Relaxed surfaces of PbTi2O6 (Pbcn)

Miller indices refer to the conventional cell with roughly a = 14.1 Å, b = 5.7 Å, c = 5.1 Å. A slab's termination, or an adsorbate's site, needn't be the most stable one. Unless it was free, the lattice is the bulk crystal's, which may come from another functional.

A (311) slab (144 O, 24 Pb and 48 Ti atoms), relaxed in r2SCAN+rVV10 with the first 76 atoms held:
216
Lattice="7.5791 0 0 2.5297 18.049 0 0 0 32.081" pbc="T T F"
O 3.117 6.829 12.983
O 6.485 12.997 12.977
O 2.784 9.767 13.23
O 6.152 15.935 13.224
O 4.985 0.251 13.561
O 6.898 3.705 13.592
O 7.958 6.241 13.717
O 3.847 12.352 13.781
O 3.416 15.178 13.825
O 4.157 3.229 13.904
O 7.228 9.016 13.885
Ti 7.956 16.406 14.221
O 8.685 12.15 14.313
Ti 2.482 13.514 14.314
Pb 3.364 1.299 14.422
Ti 6.533 7.271 14.359
Pb 4.629 10.324 14.422
O 4.38 17.823 14.436
Ti 1.058 4.378 14.452
O 5.222 5.817 14.585
O 8.257 14.589 14.559
Pb 7.584 1.058 14.722
O 1.519 2.584 14.708
Pb 8.849 10.083 14.722
Ti 4.841 16.028 14.692
Ti 3.417 6.893 14.83
O 4.794 8.257 14.831
Ti 6.946 13.136 14.785
Ti 5.522 4.001 14.923
O 9.322 17.178 15.24
O 2.484 5.229 15.319
O 6.25 11.391 15.259
O 2.052 8.055 15.363
O 5.521 14.166 15.427
O 5.963 2.106 15.583
O 6.58 16.702 15.552
O 7.326 4.472 15.92
O 3.115 10.64 15.914
O 6.994 7.409 16.167
O 2.782 13.577 16.161
O 3.529 1.347 16.529
O 4.146 15.943 16.498
O 4.588 3.883 16.654
O 8.057 9.994 16.718
O 0.787 0.871 16.841
O 3.858 6.658 16.822
O 7.625 12.82 16.762
Ti 4.587 14.048 17.158
Ti 3.163 4.913 17.296
O 5.315 9.792 17.25
Ti 6.691 11.156 17.251
Ti 5.268 2.021 17.389
Pb 1.26 7.966 17.359
O 8.589 15.465 17.373
Pb 2.524 16.991 17.359
O 1.852 3.46 17.522
O 4.887 12.232 17.496
O 5.729 0.226 17.645
Ti 9.05 13.671 17.629
Pb 5.48 7.725 17.659
Ti 3.576 10.778 17.722
Pb 6.744 16.75 17.659
Ti 7.627 4.535 17.767
O 1.424 5.899 17.768
Ti 2.153 1.643 17.86
O 2.881 9.033 18.196
O 5.952 14.82 18.177
O 6.693 2.871 18.256
O 6.262 5.697 18.3
O 2.151 11.808 18.364
O 3.21 14.344 18.489
O 5.123 17.798 18.52
O 3.957 2.114 18.857
O 7.324 8.282 18.851
O 3.624 5.052 19.104
O 6.992 11.219 19.098
O 9.605 14.51 7.322
O 2.785 2.56 7.467
O 4.189 4.915 7.708
O 6.044 8.436 7.74
O 7.569 1.768 7.946
O 3.295 7.886 7.909
O 7.039 10.87 7.943
O 6.356 13.665 7.881
O 2.966 17.13 7.894
O 1.009 4.531 8.317
O 7.773 16.883 8.308
Ti 4.264 3.17 8.396
Ti 6.776 0.162 8.472
Pb 2.55 6.034 8.476
O 8.205 7.258 8.493
Ti 5.746 12.073 8.527
Pb 3.654 15.152 8.475
O 4.861 1.25 8.588
Ti 1.394 2.637 8.647
Ti 7.494 9.243 8.612
O 4.305 10.558 8.557
Pb 8.001 14.743 8.645
O 3.946 12.966 8.707
Ti 4.612 8.661 8.84
Pb 6.77 5.775 8.888
Ti 6.304 17.874 9.149
Ti 2.696 11.528 9.183
O 5.372 16.121 9.243
O 5.988 3.873 9.306
O 1.667 9.934 9.383
O 2.175 0.816 9.533
O 8.827 12.735 9.455
O 5.121 6.852 9.705
O 3.117 3.408 9.768
O 6.458 9.226 10.107
O 2.218 15.363 10.083
O 7.011 0.203 10.323
O 6.123 12.143 10.32
O 0.764 2.591 10.602
O 2.671 6.095 10.625
O 7.175 14.723 10.733
O 3.715 8.606 10.762
O 6.8 17.54 10.882
O 7.553 5.602 10.953
O 3.075 11.387 10.96
Ti 1.263 0.745 11.201
O 4.465 14.497 11.344
Pb 6.739 3.658 11.443
Ti 2.291 9.541 11.401
Pb 8.012 12.727 11.436
Ti 5.826 15.819 11.363
O 5.219 2.122 11.486
Ti 4.424 6.77 11.475
O 8.576 8.17 11.633
O 4.071 16.944 11.588
O 4.89 4.956 11.75
Ti 5.785 0.373 11.82
Pb 3.394 3.423 11.84
Ti 2.723 15.524 11.806
Ti 6.792 9.273 11.944
O 8.164 10.642 11.871
Pb 4.683 12.47 11.856
Ti 1.349 6.329 11.981
O 2.597 1.487 12.306
O 2.046 13.751 12.323
O 5.844 7.603 12.387
O 5.418 10.435 12.44
O 8.872 16.529 12.504
O 7.433 1.011 12.621
O 1.753 4.467 12.648
O 8.356 13.582 19.434
O 2.675 17.038 19.46
O 1.237 1.52 19.577
O 4.691 7.614 19.641
O 4.265 10.446 19.694
O 8.063 4.298 19.758
O 7.512 16.562 19.775
Ti 3.317 8.776 20.137
Ti 8.759 11.72 20.1
Pb 5.426 5.579 20.225
O 1.944 7.407 20.21
Pb 6.715 14.626 20.241
Ti 7.386 2.525 20.275
O 5.219 13.093 20.331
Ti 4.323 17.676 20.261
O 1.533 9.879 20.448
O 6.038 1.105 20.493
Pb 2.097 5.322 20.645
Ti 5.684 11.279 20.606
Pb 3.37 14.391 20.638
O 4.89 15.927 20.595
Ti 4.283 2.23 20.718
O 5.644 3.552 20.737
Ti 7.818 8.508 20.68
Ti 8.845 17.304 20.88
O 7.033 6.662 21.122
O 2.555 12.447 21.128
O 3.309 0.509 21.199
O 2.933 3.326 21.348
O 6.394 9.443 21.319
O 7.437 11.954 21.456
O 9.345 15.458 21.479
O 3.986 5.906 21.761
O 3.097 17.846 21.758
O 7.891 2.686 21.998
O 3.651 8.823 21.975
O 6.992 14.641 22.313
O 4.988 11.197 22.376
O 7.934 17.233 22.548
O 1.282 5.314 22.626
O 8.442 8.115 22.698
O 4.737 1.928 22.838
O 4.121 14.176 22.775
Ti 3.805 0.175 22.932
Ti 7.413 6.521 22.898
Ti 5.497 9.388 23.241
Pb 3.338 12.274 23.193
Pb 2.108 3.306 23.436
O 6.163 5.083 23.374
Ti 8.714 15.412 23.434
O 5.804 7.491 23.525
Ti 2.615 8.806 23.469
O 5.247 16.799 23.493
Pb 6.455 2.897 23.607
Ti 4.363 5.976 23.554
O 1.903 10.791 23.588
Pb 7.559 12.015 23.605
Ti 3.332 17.887 23.609
Ti 5.844 14.879 23.685
O 2.336 1.166 23.773
O 9.1 13.518 23.764
O 3.07 7.179 24.138
O 2.54 16.28 24.135
O 7.143 0.919 24.187
O 3.752 4.384 24.2
O 6.813 10.163 24.172
O 4.065 9.613 24.341
O 5.92 13.134 24.373
O 7.324 15.489 24.614
O 0.504 3.539 24.759
